Relaxed surfaces of TlCsZrTe2Se (P21/c)

Miller indices refer to the conventional cell with roughly a = 9.7 Å, b = 14.3 Å, c = 6.8 Å, beta = 106.3°. A slab's termination, or an adsorbate's site, needn't be the most stable one. Unless it was free, the lattice is the bulk crystal's, which may come from another functional.

A (100) slab (8 Cs, 8 Se, 16 Te, 8 Tl and 8 Zr atoms), relaxed in r2SCAN:
48
Lattice="6.8462 0 0 0 14.3267 0 0 0 36.0909" pbc="T T F"
Tl 0.76 9.191 8.186
Tl 4.183 12.299 8.186
Te 4.367 9.422 9.424
Te 0.944 12.068 9.424
Te 0.931 8.367 11.23
Te 4.354 13.123 11.23
Zr 5.911 10.708 11.549
Zr 2.488 10.782 11.549
Cs 0.928 0.862 11.802
Cs 4.351 6.302 11.802
Se 4.613 2.686 13.429
Se 1.189 4.477 13.429
Se 4.284 9.847 13.353
Se 0.86 11.643 13.353
Cs 1.169 8.11 15.023
Cs 4.593 13.38 15.023
Zr 2.97 3.52 15.22
Zr 6.393 3.643 15.22
Te 1.094 1.226 15.575
Te 4.517 5.937 15.575
Te 4.511 2.222 17.339
Te 1.088 4.941 17.339
Tl 4.851 9.212 17.466
Tl 1.428 12.278 17.466
Tl 1.402 2.048 18.624
Tl 4.825 5.115 18.624
Te 1.742 9.385 18.752
Te 5.165 12.105 18.752
Te 5.159 8.39 20.516
Te 1.736 13.1 20.516
Zr 3.283 10.683 20.871
Zr 6.706 10.807 20.871
Cs 5.083 0.947 21.068
Cs 1.66 6.217 21.068
Se 1.969 2.684 22.738
Se 5.392 4.48 22.738
Se 1.64 9.849 22.662
Se 5.063 11.641 22.662
Cs 5.325 8.025 24.289
Cs 1.901 13.465 24.289
Zr 0.341 3.544 24.542
Zr 3.764 3.619 24.542
Te 5.321 1.204 24.861
Te 1.898 5.96 24.861
Te 1.885 2.258 26.667
Te 5.308 4.905 26.667
Tl 5.493 2.027 27.905
Tl 2.07 5.136 27.905

A (110) slab (8 Cs, 8 Se, 16 Te, 8 Tl and 8 Zr atoms), relaxed in r2SCAN:
48
Lattice="6.8462 0 0 -2.7157 17.0824 0 0 0 30.6958" pbc="T T F"
Tl 4.204 3.191 8.133
Cs 1.169 14.964 8.613
Se 1.171 11.306 9.082
Te 0.982 3.609 9.302
Cs 0.972 7.533 9.559
Te 4.537 13.609 9.848
Tl 0.801 0.511 9.875
Se 4.611 9.733 10.177
Te 4.39 5.47 10.264
Te 4.416 1.346 10.673
Zr 2.962 11.479 11.043
Zr -0.481 11.568 11.029
Zr 5.952 3.589 11.813
Zr 2.523 3.704 11.788
Te 1.07 13.844 12.109
Te 1.118 9.761 12.632
Te 0.972 1.488 12.834
Se 0.878 5.363 12.833
Tl -2.177 14.773 12.787
Cs 4.607 7.72 13.366
Te 4.51 11.708 13.547
Se 4.317 3.799 13.789
Cs 1.6 17.012 14.44
Tl 1.381 12.117 14.74
Tl 1.448 8.151 15.956
Cs 1.229 3.255 16.256
Se -1.487 16.469 16.907
Te 5.165 8.56 17.149
Cs -1.777 12.548 17.33
Te 4.574 1.697 17.862
Tl 5.006 5.495 17.909
Se 1.951 14.904 17.862
Te 1.711 10.507 18.064
Te 1.759 6.423 18.587
Zr 0.306 16.564 18.908
Zr 3.723 16.679 18.882
Zr 3.31 8.7 19.666
Zr -0.132 8.788 19.653
Te 1.129 1.839 20.022
Te -1.561 14.797 20.432
Se 5.065 10.535 20.518
Tl 4.745 2.674 20.821
Te 5.138 6.659 20.848
Cs 1.857 12.735 21.137
Te 1.848 16.659 21.394
Se 1.658 8.961 21.614
Cs 1.661 5.304 22.083
Tl -1.374 17.077 22.563

A (010) slab (4 Cs, 4 Se, 8 Te, 4 Tl and 4 Zr atoms), relaxed in r2SCAN:
24
Lattice="6.8462 0 0 -2.7157 9.3035 0 0 0 28.8356" pbc="T T F"
Te 0.465 6.568 8.484
Cs 0.291 2.859 8.785
Tl 3.543 0.281 9.083
Te 3.91 8.391 9.362
Se 3.998 4.516 10.089
Zr 2.361 6.367 10.763
Zr -1.075 6.41 10.902
Se 0.564 4.69 11.904
Te 0.457 8.637 12.035
Tl -0.037 0.503 12.244
Te 3.884 6.853 13.193
Cs 3.646 2.973 13.549
Cs 0.485 6.33 15.286
Te 0.247 2.451 15.642
Tl 4.168 8.801 16.592
Te 3.673 0.666 16.8
Se 3.566 4.614 16.931
Zr 5.206 2.894 17.934
Zr 1.77 2.937 18.072
Se 0.133 4.787 18.747
Te 0.221 0.913 19.474
Tl 0.588 9.022 19.752
Cs 3.839 6.444 20.051
Te 3.666 2.735 20.351
